Relaxed crystal structures

Ti6Zn5In (Immm), relaxed in r2SCAN:
{"group": "Immm", "cell": {"a": 3.985, "b": 8.061, "c": 11.973}, "sites": [["Ti", "4g", 0, 0.2327, 0], ["Ti", "8l", 0, 0.2589, 0.3315], ["Zn", "2b", 0, 0.5, 0.5], ["Zn", "4i", 0, 0, 0.1724], ["Zn", "4j", 0.5, 0, 0.3322], ["In", "2c", 0.5, 0.5, 0]]}

Ti6ZnIn (Pm-3), relaxed in r2SCAN:
{"group": "Pm-3", "cell": {"a": 5.148}, "sites": [["Ti", "6f", 0.2447, 0, 0.5], ["Zn", "1a", 0, 0, 0], ["In", "1b", 0.5, 0.5, 0.5]]}

Ti6ZnIn (P-6m2), relaxed in r2SCAN:
{"group": "P-6m2", "cell": {"a": 5.807, "c": 4.747}, "sites": [["In", "1c", "1/3", "2/3", 0], ["Ti", "3j", 0.8311, 0.1689, 0], ["Zn", "1f", "2/3", "1/3", 0.5], ["Ti", "3k", 0.1668, 0.8332, 0.5]]}
